Relaxed structures from a DFT study of an adlayer of CH3 on Al-terminated θ-CuAl2(001)

They can include metastable forms and reference structures, such as a clean host or a free molecule. Learned potentials proposed many of the starting structures, and made any amorphous part.

A slab (Al64C6Cu24H18), relaxed in rev-vdW-DF2 with the first 48 atoms held:
112
Lattice="12.0884 0 0 0 12.0884 0 0 0 22.5" pbc="T T F"
Al 3.979 0.957 6
Al 10.023 0.957 6
Al 0.957 2.065 6
Al 7.001 2.065 6
Al 5.088 3.979 6
Al 11.132 3.979 6
Al 2.065 5.088 6
Al 8.11 5.088 6
Al 3.979 7.001 6
Al 10.023 7.001 6
Al 0.957 8.11 6
Al 7.001 8.11 6
Al 5.088 10.023 6
Al 11.132 10.023 6
Al 2.065 11.132 6
Al 8.11 11.132 6
Cu 0 0 7.218
Cu 6.044 0 7.218
Cu 3.022 3.022 7.218
Cu 9.066 3.022 7.218
Cu 0 6.044 7.218
Cu 6.044 6.044 7.218
Cu 3.022 9.066 7.218
Cu 9.066 9.066 7.218
Al 2.065 0.957 8.435
Al 8.11 0.957 8.435
Al 5.088 2.065 8.435
Al 11.132 2.065 8.435
Al 0.957 3.979 8.435
Al 7.001 3.979 8.435
Al 3.979 5.088 8.435
Al 10.023 5.088 8.435
Al 2.065 7.001 8.435
Al 8.11 7.001 8.435
Al 5.088 8.11 8.435
Al 11.132 8.11 8.435
Al 0.957 10.023 8.435
Al 7.001 10.023 8.435
Al 3.979 11.132 8.435
Al 10.023 11.132 8.435
Cu 0 0 9.653
Cu 6.044 0 9.653
Cu 3.022 3.022 9.653
Cu 9.066 3.022 9.653
Cu 0 6.044 9.653
Cu 6.044 6.044 9.653
Cu 3.022 9.066 9.653
Cu 9.066 9.066 9.653
Al 6.957 8.154 10.747
Al 11.172 9.963 10.747
Al 3.998 0.944 10.791
Al 9.981 0.922 10.779
Al 0.989 2.059 10.845
Al 6.971 2.106 10.762
Al 5.056 4.008 10.825
Al 11.16 3.972 10.796
Al 1.01 8.069 10.832
Al 2.101 11.132 10.773
Al 2.098 5.114 10.865
Al 8.091 5.103 10.851
Al 3.967 6.987 10.886
Al 10.043 7.026 10.871
Al 5.041 10.062 10.865
Al 8.07 11.089 10.908
Cu 0.038 0.02 12.098
Cu 3.052 3.015 12.144
Cu 9.027 3.057 12.104
Cu 3.028 9.068 12.148
Cu 9.087 9.084 12.125
Cu 6.004 5.995 12.167
Cu 0.035 6.093 12.18
Cu 6.051 12.013 12.178
Al 2.313 0.721 13.006
Al 5.319 2.116 13.003
Al 9.975 5.156 13.022
Al 5.307 8.272 12.995
Al 0.748 9.952 12.986
Al 10.045 11.19 13.042
Al 8.162 0.968 13.069
Al 11.1 2.071 13.096
Al 0.889 3.896 13.069
Al 8.079 7.036 13.053
Al 4.426 4.609 13.525
Al 1.635 7.469 13.521
Al 7.262 4.125 13.585
Al 10.871 7.995 13.581
Al 7.245 10.151 13.587
Al 4.191 10.887 13.594
C 4.087 4.758 15.475
C 2.009 7.368 15.468
C 7.617 10.348 15.544
C 7.602 4.255 15.555
C 10.56 7.824 15.552
C 4.16 10.729 15.585
H 3.014 4.776 15.711
H 3.087 7.378 15.682
H 8.676 4.204 15.791
H 9.491 7.785 15.811
H 8.695 10.367 15.767
H 4.521 3.862 15.946
H 4.559 5.642 15.928
H 1.563 6.485 15.948
H 1.566 8.265 15.929
H 3.108 10.627 15.897
H 7.17 11.27 15.947
H 7.21 5.194 15.977
H 11.037 6.914 15.951
H 4.723 9.875 15.989
H 4.557 11.65 16.042
H 7.1 3.42 16.072
H 11.003 8.689 16.073
H 7.176 9.497 16.088

A slab (Al64C6Cu24H18), relaxed in rev-vdW-DF2 with the first 48 atoms held:
112
Lattice="12.0884 0 0 0 12.0884 0 0 0 22.5" pbc="T T F"
Al 3.979 0.957 6
Al 10.023 0.957 6
Al 0.957 2.065 6
Al 7.001 2.065 6
Al 5.088 3.979 6
Al 11.132 3.979 6
Al 2.065 5.088 6
Al 8.11 5.088 6
Al 3.979 7.001 6
Al 10.023 7.001 6
Al 0.957 8.11 6
Al 7.001 8.11 6
Al 5.088 10.023 6
Al 11.132 10.023 6
Al 2.065 11.132 6
Al 8.11 11.132 6
Cu 0 0 7.218
Cu 6.044 0 7.218
Cu 3.022 3.022 7.218
Cu 9.066 3.022 7.218
Cu 0 6.044 7.218
Cu 6.044 6.044 7.218
Cu 3.022 9.066 7.218
Cu 9.066 9.066 7.218
Al 2.065 0.957 8.435
Al 8.11 0.957 8.435
Al 5.088 2.065 8.435
Al 11.132 2.065 8.435
Al 0.957 3.979 8.435
Al 7.001 3.979 8.435
Al 3.979 5.088 8.435
Al 10.023 5.088 8.435
Al 2.065 7.001 8.435
Al 8.11 7.001 8.435
Al 5.088 8.11 8.435
Al 11.132 8.11 8.435
Al 0.957 10.023 8.435
Al 7.001 10.023 8.435
Al 3.979 11.132 8.435
Al 10.023 11.132 8.435
Cu 0 0 9.653
Cu 6.044 0 9.653
Cu 3.022 3.022 9.653
Cu 9.066 3.022 9.653
Cu 0 6.044 9.653
Cu 6.044 6.044 9.653
Cu 3.022 9.066 9.653
Cu 9.066 9.066 9.653
Al 0.907 2.1 10.73
Al 5.123 10.009 10.744
Al 8.106 5.061 10.817
Al 3.983 6.992 10.839
Al 10.036 6.99 10.841
Al 0.943 8.08 10.778
Al 7.004 8.114 10.78
Al 11.155 9.966 10.755
Al 2.088 11.157 10.812
Al 4.02 0.997 10.853
Al 10.03 0.976 10.878
Al 6.983 2.103 10.851
Al 5.118 3.965 10.866
Al 11.08 3.998 10.857
Al 2.046 5.075 10.857
Al 8.081 11.111 10.872
Cu 6.056 6.044 12.137
Cu 3.019 9.037 12.099
Cu 9.065 9.038 12.125
Cu 12.074 12.051 12.096
Cu 6.032 0.004 12.161
Cu 3.068 3.016 12.16
Cu 9.096 3.028 12.199
Cu 12.015 6.011 12.174
Al 8.159 0.896 13.035
Al 0.773 3.703 12.989
Al 8.286 6.885 12.987
Al 5.303 8.346 12.999
Al 0.794 9.809 12.98
Al 3.908 11.074 13.042
Al 10.011 11.1 13.016
Al 1.983 0.921 13.062
Al 3.881 5.207 13.077
Al 1.985 7.017 13.147
Al 7.409 4.367 13.474
Al 4.611 1.572 13.577
Al 10.985 1.752 13.602
Al 10.252 4.878 13.608
Al 10.96 7.939 13.557
Al 7.226 10.222 13.586
C 7.017 4.204 15.413
C 10.888 1.266 15.547
C 4.838 1.672 15.549
C 10.7 8.081 15.536
H 5.94 4.196 15.626
C 10.486 4.692 15.588
C 7.399 10.348 15.572
H 11.166 0.208 15.687
H 10.78 9.148 15.805
H 5.892 1.646 15.858
H 7.472 3.313 15.872
H 11.544 4.762 15.885
H 7.45 5.092 15.901
H 9.725 7.719 15.892
H 8.241 10.965 15.919
H 4.336 0.792 15.981
H 9.886 1.409 15.981
H 4.371 2.571 15.977
H 10.089 3.737 15.957
H 7.522 9.335 15.99
H 6.469 10.771 15.987
H 11.599 1.88 16.122
H 9.937 5.499 16.095
H 11.49 7.537 16.077

A slab (Al64C8Cu24H24), relaxed in rev-vdW-DF2 with the first 48 atoms held:
120
Lattice="12.0884 0 0 0 12.0884 0 0 0 22.5" pbc="T T F"
Al 3.979 0.957 6
Al 10.023 0.957 6
Al 0.957 2.065 6
Al 7.001 2.065 6
Al 5.088 3.979 6
Al 11.132 3.979 6
Al 2.065 5.088 6
Al 8.11 5.088 6
Al 3.979 7.001 6
Al 10.023 7.001 6
Al 0.957 8.11 6
Al 7.001 8.11 6
Al 5.088 10.023 6
Al 11.132 10.023 6
Al 2.065 11.132 6
Al 8.11 11.132 6
Cu 0 0 7.218
Cu 6.044 0 7.218
Cu 3.022 3.022 7.218
Cu 9.066 3.022 7.218
Cu 0 6.044 7.218
Cu 6.044 6.044 7.218
Cu 3.022 9.066 7.218
Cu 9.066 9.066 7.218
Al 2.065 0.957 8.435
Al 8.11 0.957 8.435
Al 5.088 2.065 8.435
Al 11.132 2.065 8.435
Al 0.957 3.979 8.435
Al 7.001 3.979 8.435
Al 3.979 5.088 8.435
Al 10.023 5.088 8.435
Al 2.065 7.001 8.435
Al 8.11 7.001 8.435
Al 5.088 8.11 8.435
Al 11.132 8.11 8.435
Al 0.957 10.023 8.435
Al 7.001 10.023 8.435
Al 3.979 11.132 8.435
Al 10.023 11.132 8.435
Cu 0 0 9.653
Cu 6.044 0 9.653
Cu 3.022 3.022 9.653
Cu 9.066 3.022 9.653
Cu 0 6.044 9.653
Cu 6.044 6.044 9.653
Cu 3.022 9.066 9.653
Cu 9.066 9.066 9.653
Al 6.968 2.102 10.744
Al 11.164 3.942 10.744
Al 6.968 8.146 10.744
Al 11.164 9.986 10.744
Al 1.003 2.044 10.817
Al 5.041 4 10.817
Al 1.003 8.088 10.817
Al 5.042 10.044 10.817
Al 3.958 0.936 10.87
Al 10.034 0.967 10.868
Al 2.086 5.108 10.87
Al 8.098 5.078 10.868
Al 3.958 6.98 10.87
Al 10.034 7.011 10.868
Al 8.098 11.122 10.868
Al 2.086 11.152 10.87
Cu 3.022 3.022 12.134
Cu 9.066 3.022 12.116
Cu 3.022 9.066 12.134
Cu 9.066 9.066 12.116
Cu 0.022 0.075 12.157
Cu 6.022 5.969 12.157
Cu 0.023 6.12 12.157
Cu 6.022 12.013 12.157
Al 8.121 0.936 13.032
Al 5.337 2.148 12.974
Al 0.707 3.896 12.974
Al 10.012 5.107 13.032
Al 8.121 6.981 13.032
Al 5.337 8.192 12.974
Al 0.707 9.94 12.974
Al 10.012 11.152 13.032
Al 1.626 1.424 13.506
Al 4.417 4.62 13.506
Al 1.627 7.468 13.506
Al 4.418 10.664 13.506
Al 10.858 1.948 13.585
Al 7.274 4.097 13.585
Al 10.858 7.991 13.585
Al 7.274 10.141 13.585
C 2.003 1.309 15.451
C 4.04 4.734 15.451
C 2.004 7.355 15.451
C 4.042 10.78 15.451
C 10.547 1.768 15.555
C 7.584 4.277 15.555
C 10.549 7.811 15.555
C 7.585 10.32 15.555
H 3.08 1.328 15.664
H 2.962 4.717 15.663
H 3.082 7.372 15.664
H 2.964 10.761 15.664
H 9.479 1.716 15.813
H 8.652 4.327 15.814
H 9.48 7.759 15.814
H 8.654 10.37 15.813
H 1.566 0.42 15.929
H 1.552 2.201 15.915
H 4.488 3.84 15.914
H 4.479 5.621 15.93
H 1.566 6.469 15.931
H 1.556 8.249 15.914
H 4.493 9.888 15.915
H 4.479 11.669 15.928
H 11.035 0.863 15.951
H 7.098 5.182 15.951
H 11.036 6.905 15.95
H 7.099 11.225 15.951
H 10.981 2.637 16.078
H 7.149 3.408 16.078
H 10.983 8.679 16.079
H 7.15 9.451 16.078

A slab (Al64C8Cu24H24), relaxed in rev-vdW-DF2 with the first 48 atoms held:
120
Lattice="12.0884 0 0 0 12.0884 0 0 0 22.5" pbc="T T F"
Al 3.979 0.957 6
Al 10.023 0.957 6
Al 0.957 2.065 6
Al 7.001 2.065 6
Al 5.088 3.979 6
Al 11.132 3.979 6
Al 2.065 5.088 6
Al 8.11 5.088 6
Al 3.979 7.001 6
Al 10.023 7.001 6
Al 0.957 8.11 6
Al 7.001 8.11 6
Al 5.088 10.023 6
Al 11.132 10.023 6
Al 2.065 11.132 6
Al 8.11 11.132 6
Cu 0 0 7.218
Cu 6.044 0 7.218
Cu 3.022 3.022 7.218
Cu 9.066 3.022 7.218
Cu 0 6.044 7.218
Cu 6.044 6.044 7.218
Cu 3.022 9.066 7.218
Cu 9.066 9.066 7.218
Al 2.065 0.957 8.435
Al 8.11 0.957 8.435
Al 5.088 2.065 8.435
Al 11.132 2.065 8.435
Al 0.957 3.979 8.435
Al 7.001 3.979 8.435
Al 3.979 5.088 8.435
Al 10.023 5.088 8.435
Al 2.065 7.001 8.435
Al 8.11 7.001 8.435
Al 5.088 8.11 8.435
Al 11.132 8.11 8.435
Al 0.957 10.023 8.435
Al 7.001 10.023 8.435
Al 3.979 11.132 8.435
Al 10.023 11.132 8.435
Cu 0 0 9.653
Cu 6.044 0 9.653
Cu 3.022 3.022 9.653
Cu 9.066 3.022 9.653
Cu 0 6.044 9.653
Cu 6.044 6.044 9.653
Cu 3.022 9.066 9.653
Cu 9.066 9.066 9.653
Al 9.965 0.9 10.732
Al 8.167 5.145 10.733
Al 3.948 0.917 10.829
Al 0.964 2.072 10.817
Al 5.078 3.973 10.817
Al 2.096 5.126 10.83
Al 0.999 8.074 10.827
Al 6.983 8.144 10.779
Al 11.149 9.989 10.778
Al 5.045 10.059 10.826
Al 7.032 2.023 10.892
Al 11.1 4.023 10.893
Al 3.954 6.997 10.857
Al 10.067 7.041 10.879
Al 2.09 11.136 10.856
Al 8.066 11.092 10.878
Cu 0.049 0.011 12.116
Cu 3.021 3.02 12.149
Cu 9.065 3.024 12.101
Cu 5.994 6.035 12.117
Cu 3.022 9.067 12.133
Cu 9.066 9.067 12.127
Cu 12.049 6.093 12.195
Cu 6.085 12.042 12.193
Al 11.056 2.039 13.042
Al 5.175 2.069 12.997
Al 0.867 3.976 12.996
Al 7.073 4.006 13.044
Al 8.238 6.814 12.983
Al 5.322 8.215 12.981
Al 0.72 9.921 12.979
Al 9.893 11.32 12.982
Al 1.604 1.414 13.538
Al 4.434 4.633 13.533
Al 1.614 7.442 13.497
Al 4.428 10.697 13.493
Al 8.021 1.154 13.566
Al 10.112 4.893 13.566
Al 10.855 7.994 13.579
Al 7.276 10.141 13.578
C 2.051 7.305 15.428
C 3.99 10.854 15.422
C 1.827 1.305 15.51
C 7.751 1.553 15.512
C 10.387 4.496 15.512
C 4.187 4.744 15.502
H 3.134 7.329 15.61
C 10.565 7.989 15.559
C 7.563 10.15 15.557
H 2.906 10.833 15.603
H 7.839 2.627 15.739
H 10.319 3.421 15.739
H 2.878 1.365 15.825
H 3.132 4.686 15.802
H 1.387 0.392 15.936
H 6.765 1.213 15.867
H 1.296 2.17 15.94
H 4.71 3.877 15.938
H 11.366 4.855 15.866
H 4.623 5.656 15.935
H 1.637 6.405 15.906
H 9.549 7.69 15.853
H 1.608 8.187 15.918
H 10.736 9.015 15.927
H 7.385 9.127 15.929
H 4.431 9.977 15.923
H 8.582 10.443 15.851
H 4.405 11.758 15.89
H 8.517 1.021 16.1
H 9.611 5.014 16.1
H 11.279 7.327 16.069
H 6.853 10.82 16.064

A slab (Al64C8Cu24H24), relaxed in rev-vdW-DF2 with the first 48 atoms held:
120
Lattice="12.0884 0 0 0 12.0884 0 0 0 22.5" pbc="T T F"
Al 3.979 0.957 6
Al 10.023 0.957 6
Al 0.957 2.065 6
Al 7.001 2.065 6
Al 5.088 3.979 6
Al 11.132 3.979 6
Al 2.065 5.088 6
Al 8.11 5.088 6
Al 3.979 7.001 6
Al 10.023 7.001 6
Al 0.957 8.11 6
Al 7.001 8.11 6
Al 5.088 10.023 6
Al 11.132 10.023 6
Al 2.065 11.132 6
Al 8.11 11.132 6
Cu 0 0 7.218
Cu 6.044 0 7.218
Cu 3.022 3.022 7.218
Cu 9.066 3.022 7.218
Cu 0 6.044 7.218
Cu 6.044 6.044 7.218
Cu 3.022 9.066 7.218
Cu 9.066 9.066 7.218
Al 2.065 0.957 8.435
Al 8.11 0.957 8.435
Al 5.088 2.065 8.435
Al 11.132 2.065 8.435
Al 0.957 3.979 8.435
Al 7.001 3.979 8.435
Al 3.979 5.088 8.435
Al 10.023 5.088 8.435
Al 2.065 7.001 8.435
Al 8.11 7.001 8.435
Al 5.088 8.11 8.435
Al 11.132 8.11 8.435
Al 0.957 10.023 8.435
Al 7.001 10.023 8.435
Al 3.979 11.132 8.435
Al 10.023 11.132 8.435
Cu 0 0 9.653
Cu 6.044 0 9.653
Cu 3.022 3.022 9.653
Cu 9.066 3.022 9.653
Cu 0 6.044 9.653
Cu 6.044 6.044 9.653
Cu 3.022 9.066 9.653
Cu 9.066 9.066 9.653
Al 11.191 9.955 10.739
Al 0.943 2.081 10.782
Al 6.992 2.079 10.772
Al 5.086 3.985 10.805
Al 2.058 5.109 10.781
Al 3.967 7 10.774
Al 10.032 6.995 10.85
Al 6.981 8.148 10.754
Al 5.049 10.053 10.819
Al 8.093 11.126 10.846
Al 3.967 0.956 10.902
Al 10.043 0.979 10.866
Al 11.095 4.013 10.862
Al 8.116 5.054 10.859
Al 1.01 8.045 10.875
Al 2.095 11.154 10.871
Cu 0.044 0.031 12.139
Cu 3.023 3.041 12.125
Cu 6.057 5.991 12.12
Cu 3.036 9.047 12.139
Cu 9.043 9.045 12.107
Cu 9.108 3.052 12.195
Cu 12.048 6.091 12.199
Cu 6.008 12.043 12.174
Al 8.118 0.941 13.046
Al 5.306 2.283 13.005
Al 0.779 3.883 12.979
Al 3.765 5.32 13.006
Al 8.248 6.845 12.98
Al 5.333 8.163 12.985
Al 0.769 9.862 12.971
Al 10.007 11.13 12.983
Al 1.683 1.371 13.457
Al 4.43 10.632 13.524
Al 10.912 1.837 13.597
Al 7.211 4.17 13.582
Al 10.194 4.934 13.596
Al 1.85 7.229 13.587
Al 10.889 7.996 13.57
Al 7.28 10.17 13.586
C 2.114 1.289 15.392
C 10.698 1.346 15.534
C 10.562 8.164 15.538
C 4.035 10.71 15.468
H 3.197 1.263 15.571
C 7.127 4.384 15.567
C 10.516 4.738 15.563
C 1.911 7.385 15.577
C 7.558 10.325 15.561
H 10.958 0.285 15.69
H 2.955 10.695 15.668
H 1.726 2.224 15.829
H 6.065 4.502 15.84
H 11.589 4.718 15.811
H 9.528 7.923 15.824
H 10.755 9.212 15.826
H 8.611 10.481 15.837
H 1.646 0.446 15.919
H 9.666 1.49 15.892
H 2.972 7.414 15.877
H 4.473 9.804 15.915
H 10.051 3.829 15.966
H 7.683 5.246 15.963
H 1.456 6.495 16.042
H 1.415 8.278 15.981
H 6.973 11.164 15.968
H 4.474 11.583 15.97
H 7.502 3.475 16.068
H 10.067 5.598 16.079
H 11.242 7.529 16.122
H 7.21 9.403 16.058
H 11.366 1.949 16.166

A slab (Al64C8Cu24H24), relaxed in rev-vdW-DF2 with the first 48 atoms held:
120
Lattice="12.0884 0 0 0 12.0884 0 0 0 22.5" pbc="T T F"
Al 3.979 0.957 6
Al 10.023 0.957 6
Al 0.957 2.065 6
Al 7.001 2.065 6
Al 5.088 3.979 6
Al 11.132 3.979 6
Al 2.065 5.088 6
Al 8.11 5.088 6
Al 3.979 7.001 6
Al 10.023 7.001 6
Al 0.957 8.11 6
Al 7.001 8.11 6
Al 5.088 10.023 6
Al 11.132 10.023 6
Al 2.065 11.132 6
Al 8.11 11.132 6
Cu 0 0 7.218
Cu 6.044 0 7.218
Cu 3.022 3.022 7.218
Cu 9.066 3.022 7.218
Cu 0 6.044 7.218
Cu 6.044 6.044 7.218
Cu 3.022 9.066 7.218
Cu 9.066 9.066 7.218
Al 2.065 0.957 8.435
Al 8.11 0.957 8.435
Al 5.088 2.065 8.435
Al 11.132 2.065 8.435
Al 0.957 3.979 8.435
Al 7.001 3.979 8.435
Al 3.979 5.088 8.435
Al 10.023 5.088 8.435
Al 2.065 7.001 8.435
Al 8.11 7.001 8.435
Al 5.088 8.11 8.435
Al 11.132 8.11 8.435
Al 0.957 10.023 8.435
Al 7.001 10.023 8.435
Al 3.979 11.132 8.435
Al 10.023 11.132 8.435
Cu 0 0 9.653
Cu 6.044 0 9.653
Cu 3.022 3.022 9.653
Cu 9.066 3.022 9.653
Cu 0 6.044 9.653
Cu 6.044 6.044 9.653
Cu 3.022 9.066 9.653
Cu 9.066 9.066 9.653
Al 8.148 11.201 10.748
Al 3.931 0.932 10.838
Al 0.981 2.044 10.803
Al 11.146 3.945 10.756
Al 5.083 3.966 10.782
Al 3.934 6.962 10.829
Al 10.031 6.982 10.842
Al 0.993 8.094 10.823
Al 6.957 8.15 10.757
Al 11.148 10.006 10.78
Al 5.023 10.067 10.847
Al 10.049 1.003 10.886
Al 7.026 2.038 10.857
Al 8.092 5.043 10.88
Al 2.076 5.1 10.878
Al 2.06 11.145 10.876
Cu 3.004 3.028 12.107
Cu 6.02 5.967 12.138
Cu 9.12 9.046 12.089
Cu 6.004 12.077 12.133
Cu 12.066 0.053 12.165
Cu 9.024 2.965 12.192
Cu 0.023 6.108 12.162
Cu 3.015 9.07 12.151
Al 5.256 2.189 12.941
Al 0.7 3.866 12.978
Al 10.02 5.076 13.048
Al 8.143 6.959 12.994
Al 5.208 8.087 12.997
Al 0.689 9.937 12.989
Al 7.095 10.006 13.046
Al 9.806 11.262 12.995
Al 1.663 1.363 13.446
Al 4.356 4.672 13.46
Al 1.609 7.48 13.526
Al 7.87 1.048 13.574
Al 10.865 1.895 13.6
Al 7.211 4.132 13.584
Al 10.86 7.963 13.588
Al 4.457 10.653 13.551
C 2.217 1.242 15.346
C 3.962 4.758 15.405
C 7.377 1.039 15.521
H 3.304 1.12 15.453
C 7.472 4.523 15.535
C 1.936 7.37 15.484
C 4.166 10.67 15.516
C 10.732 1.774 15.593
H 2.883 4.798 15.609
C 10.493 7.872 15.554
H 6.323 1.308 15.692
H 3.006 7.354 15.729
H 1.946 2.203 15.813
H 4.353 3.829 15.848
H 7.189 5.562 15.767
H 9.414 7.883 15.776
H 3.099 10.688 15.776
H 7.525 0.011 15.893
H 1.718 0.434 15.901
H 8.518 4.384 15.85
H 4.446 5.606 15.91
H 1.501 8.278 15.931
H 4.592 9.733 15.909
H 10.287 0.836 15.956
H 11.736 1.867 16.03
H 10.123 2.609 15.976
H 1.456 6.499 15.952
H 10.92 6.963 16.006
H 4.667 11.508 16.02
H 8.001 1.709 16.127
H 6.841 3.859 16.146
H 10.951 8.742 16.053

A slab (Al64C10Cu24H30), relaxed in rev-vdW-DF2 with the first 48 atoms held:
128
Lattice="12.0884 0 0 0 12.0884 0 0 0 22.5" pbc="T T F"
Al 3.979 0.957 6
Al 10.023 0.957 6
Al 0.957 2.065 6
Al 7.001 2.065 6
Al 5.088 3.979 6
Al 11.132 3.979 6
Al 2.065 5.088 6
Al 8.11 5.088 6
Al 3.979 7.001 6
Al 10.023 7.001 6
Al 0.957 8.11 6
Al 7.001 8.11 6
Al 5.088 10.023 6
Al 11.132 10.023 6
Al 2.065 11.132 6
Al 8.11 11.132 6
Cu 0 0 7.218
Cu 6.044 0 7.218
Cu 3.022 3.022 7.218
Cu 9.066 3.022 7.218
Cu 0 6.044 7.218
Cu 6.044 6.044 7.218
Cu 3.022 9.066 7.218
Cu 9.066 9.066 7.218
Al 2.065 0.957 8.435
Al 8.11 0.957 8.435
Al 5.088 2.065 8.435
Al 11.132 2.065 8.435
Al 0.957 3.979 8.435
Al 7.001 3.979 8.435
Al 3.979 5.088 8.435
Al 10.023 5.088 8.435
Al 2.065 7.001 8.435
Al 8.11 7.001 8.435
Al 5.088 8.11 8.435
Al 11.132 8.11 8.435
Al 0.957 10.023 8.435
Al 7.001 10.023 8.435
Al 3.979 11.132 8.435
Al 10.023 11.132 8.435
Cu 0 0 9.653
Cu 6.044 0 9.653
Cu 3.022 3.022 9.653
Cu 9.066 3.022 9.653
Cu 0 6.044 9.653
Cu 6.044 6.044 9.653
Cu 3.022 9.066 9.653
Cu 9.066 9.066 9.653
Al 0.925 2.096 10.755
Al 5.119 3.948 10.755
Al 10.039 6.989 10.824
Al 0.999 8.075 10.822
Al 6.981 8.146 10.763
Al 11.152 9.987 10.763
Al 5.046 10.057 10.822
Al 8.094 11.143 10.824
Al 3.957 0.93 10.859
Al 10.02 0.992 10.858
Al 7.069 2.017 10.885
Al 11.064 4.028 10.885
Al 2.087 5.114 10.86
Al 8.113 5.052 10.858
Al 3.964 6.978 10.853
Al 2.081 11.155 10.853
Cu 12.081 0.051 12.12
Cu 3.022 3.022 12.08
Cu 6.051 5.993 12.12
Cu 3.023 9.066 12.124
Cu 9.066 9.066 12.095
Cu 12.076 6.09 12.188
Cu 6.057 12.043 12.188
Cu 9.066 3.022 12.255
Al 5.28 2.215 12.941
Al 0.764 3.829 12.941
Al 8.299 6.843 12.95
Al 5.317 8.174 12.959
Al 0.727 9.959 12.958
Al 9.835 11.288 12.95
Al 1.715 1.315 13.394
Al 4.329 4.729 13.394
Al 1.591 7.491 13.52
Al 4.454 10.642 13.521
Al 7.905 1.116 13.607
Al 10.921 1.831 13.609
Al 7.21 4.212 13.611
Al 10.227 4.926 13.607
Al 10.857 8.025 13.569
Al 7.277 10.107 13.571
C 2.249 1.266 15.304
C 3.793 4.776 15.304
H 3.338 1.194 15.425
H 2.703 4.848 15.425
C 2.007 7.471 15.464
C 10.604 8.184 15.546
C 7.533 9.947 15.547
C 4.041 10.661 15.464
C 7.455 1.274 15.555
C 10.92 1.346 15.558
C 7.209 4.696 15.56
C 10.677 4.77 15.555
H 3.089 7.44 15.649
H 11.163 0.277 15.676
H 6.369 1.183 15.719
H 1.931 2.231 15.73
H 4.109 3.809 15.728
H 11.762 4.867 15.72
H 6.966 5.765 15.678
H 2.959 10.693 15.651
H 7.425 8.88 15.809
H 10.715 9.251 15.808
H 1.776 0.463 15.885
H 4.267 5.577 15.887
H 9.615 7.854 15.895
H 1.623 8.418 15.875
H 4.426 9.715 15.876
H 8.52 10.282 15.896
H 7.786 2.223 15.997
H 10.35 3.82 15.997
H 1.533 6.644 16.011
H 4.514 11.49 16.01
H 7.945 0.455 16.1
H 9.96 1.531 16.056
H 11.693 1.925 16.086
H 6.436 4.117 16.088
H 8.169 4.512 16.058
H 10.182 5.587 16.1
H 11.372 7.625 16.097
H 6.762 10.504 16.098

A slab (Al64C10Cu24H30), relaxed in rev-vdW-DF2 with the first 48 atoms held:
128
Lattice="12.0884 0 0 0 12.0884 0 0 0 22.5" pbc="T T F"
Al 3.979 0.957 6
Al 10.023 0.957 6
Al 0.957 2.065 6
Al 7.001 2.065 6
Al 5.088 3.979 6
Al 11.132 3.979 6
Al 2.065 5.088 6
Al 8.11 5.088 6
Al 3.979 7.001 6
Al 10.023 7.001 6
Al 0.957 8.11 6
Al 7.001 8.11 6
Al 5.088 10.023 6
Al 11.132 10.023 6
Al 2.065 11.132 6
Al 8.11 11.132 6
Cu 0 0 7.218
Cu 6.044 0 7.218
Cu 3.022 3.022 7.218
Cu 9.066 3.022 7.218
Cu 0 6.044 7.218
Cu 6.044 6.044 7.218
Cu 3.022 9.066 7.218
Cu 9.066 9.066 7.218
Al 2.065 0.957 8.435
Al 8.11 0.957 8.435
Al 5.088 2.065 8.435
Al 11.132 2.065 8.435
Al 0.957 3.979 8.435
Al 7.001 3.979 8.435
Al 3.979 5.088 8.435
Al 10.023 5.088 8.435
Al 2.065 7.001 8.435
Al 8.11 7.001 8.435
Al 5.088 8.11 8.435
Al 11.132 8.11 8.435
Al 0.957 10.023 8.435
Al 7.001 10.023 8.435
Al 3.979 11.132 8.435
Al 10.023 11.132 8.435
Cu 0 0 9.653
Cu 6.044 0 9.653
Cu 3.022 3.022 9.653
Cu 9.066 3.022 9.653
Cu 0 6.044 9.653
Cu 6.044 6.044 9.653
Cu 3.022 9.066 9.653
Cu 9.066 9.066 9.653
Al 3.927 0.906 10.815
Al 10.01 0.953 10.819
Al 0.935 2.079 10.771
Al 5.101 3.948 10.776
Al 11.106 4.013 10.828
Al 2.071 5.111 10.848
Al 8.174 5.159 10.837
Al 3.937 6.968 10.815
Al 0.982 8.078 10.815
Al 7.007 8.106 10.78
Al 5.079 10.031 10.799
Al 11.134 9.983 10.818
Al 2.074 11.147 10.845
Al 8.092 11.119 10.834
Al 7.069 1.985 10.9
Al 10.042 7.021 11
Cu 12.074 0.039 12.122
Cu 3.03 3.031 12.093
Cu 5.989 6.003 12.088
Cu 3.036 9.073 12.096
Cu 9.13 2.988 12.177
Cu 12.084 6.077 12.188
Cu 9.043 9.055 12.155
Cu 6.064 12.002 12.184
Al 0.832 3.812 12.943
Al 5.253 8.206 12.908
Al 5.13 2.024 12.967
Al 7.004 3.905 12.959
Al 0.817 9.97 12.963
Al 9.813 11.323 12.962
Al 1.785 1.228 13.346
Al 7.849 7.195 13.335
Al 4.42 4.606 13.506
Al 10.395 4.701 13.499
Al 1.671 7.447 13.455
Al 10.966 8.108 13.524
Al 4.388 10.694 13.494
Al 7.922 1.129 13.599
Al 10.96 1.814 13.598
Al 7.238 10.149 13.596
C 7.585 6.626 15.238
C 2.247 1.23 15.281
H 7.62 5.529 15.334
C 2.119 7.267 15.378
H 3.331 1.166 15.454
C 7.42 1.556 15.501
C 4.157 4.659 15.476
C 10.326 4.813 15.487
H 6.562 6.94 15.504
C 10.792 8.348 15.505
C 4.025 10.622 15.451
C 10.927 1.459 15.571
H 3.201 7.208 15.557
C 7.487 10.228 15.584
H 6.346 1.385 15.685
H 1.911 2.204 15.673
H 11.167 9.364 15.72
H 2.945 10.596 15.659
H 11.109 0.391 15.777
H 7.636 2.605 15.761
H 3.096 4.628 15.762
H 10.12 5.826 15.848
H 4.462 9.683 15.827
H 1.753 0.437 15.86
H 4.643 3.757 15.884
H 9.566 4.134 15.902
H 11.306 4.503 15.882
H 1.637 6.398 15.851
H 1.748 8.177 15.875
H 9.768 8.288 15.892
H 8.524 10.459 15.871
H 9.975 1.738 16.039
H 4.621 5.535 15.952
H 8.277 7.051 15.973
H 7.222 9.252 16.018
H 6.83 10.981 16.04
H 4.468 11.452 16.019
H 11.721 2.039 16.065
H 11.424 7.641 16.063
H 7.98 0.912 16.194
